Relaxed point defects in WAs2O7 (C2)

Each is one defect in a periodic cell, named by the atoms that it adds and removes. Nearby atoms may have rearranged, and its site needn't be the most stable one. Unless it was free, the lattice is the bulk crystal's, which may come from another functional.

One O vacancy (As16O55W8), relaxed in r2SCAN+U:
79
Lattice="0 10.2739 0 -9.1487 -5.137 0.0005 -9.5712 -15.4109 12.4562" pbc="T T T"
As -7.65 -2.532 1.169
As -3.11 0.078 1.202
As -7.62 2.588 1.225
As -3.071 5.162 1.218
O -8.553 -1.081 1.612
O -8.597 4.008 1.589
O -3.978 6.621 1.594
O -4.016 1.512 1.695
O -6.162 -2.136 2.043
O -1.607 0.441 2.065
O -10.722 0.453 2.06
O -6.17 3.054 2.138
O -8.338 -3.655 2.349
O -3.775 -1.051 2.384
O -8.286 1.483 2.439
O -3.754 4.099 2.473
W -9.212 -5.181 3.047
W -4.627 -2.59 3.058
W -9.2 -0.032 3.079
W -4.642 2.59 3.145
O -5.504 -4.118 3.75
O -10.102 -1.561 3.743
O -10.08 -6.684 3.793
O -5.543 1.063 3.872
O -12.232 -8.128 4.049
O -7.658 -5.578 4.019
O -7.687 -0.51 4.124
O -12.256 -2.976 4.157
O -9.824 -4.108 4.535
O -5.297 -1.558 4.538
O -5.292 -6.644 4.633
O -9.862 1.012 4.55
As -10.755 -7.847 4.9
As -6.206 -5.229 4.88
As -10.73 -2.708 4.886
As -6.185 -0.145 4.912
O -12.464 -9.974 6.01
O -7.824 -7.391 6.011
O -12.471 -4.787 6.037
O -10.853 -7.403 6.437
O -6.401 -4.634 6.362
O -10.609 -2.236 6.419
O -6.376 0.114 6.487
As -7.947 -2.601 7.426
As -12.541 -10.367 7.569
As -7.969 -7.805 7.561
As -12.539 -5.251 7.577
O -13.435 -11.792 7.88
O -8.86 -9.218 7.881
O -13.439 -6.657 7.895
O -8.821 -4.049 7.949
O -11.058 -10.682 8.372
O -6.476 -8.126 8.371
O -11.044 -5.53 8.37
O -6.504 -2.942 8.447
O -8.616 -6.634 8.65
O -13.21 -14.359 8.676
O -8.642 -11.773 8.686
O -13.222 -9.218 8.658
W -9.488 -5.09 9.348
W -14.09 -12.833 9.366
W -9.502 -10.278 9.366
W -14.113 -7.698 9.379
O -10.391 -13.855 10.043
O -14.971 -11.298 10.017
O -10.386 -8.73 10.029
O -14.948 -16.422 10.073
O -17.131 -14.906 10.393
O -12.562 -12.347 10.378
O -17.127 -9.789 10.42
O -12.556 -7.222 10.384
O -10.135 -6.177 10.827
O -14.723 -13.87 10.859
O -10.163 -11.305 10.865
O -14.697 -8.77 10.877
As -11.071 -12.763 11.241
As -15.633 -10.215 11.248
As -11.055 -7.622 11.223
As -15.646 -15.324 11.252
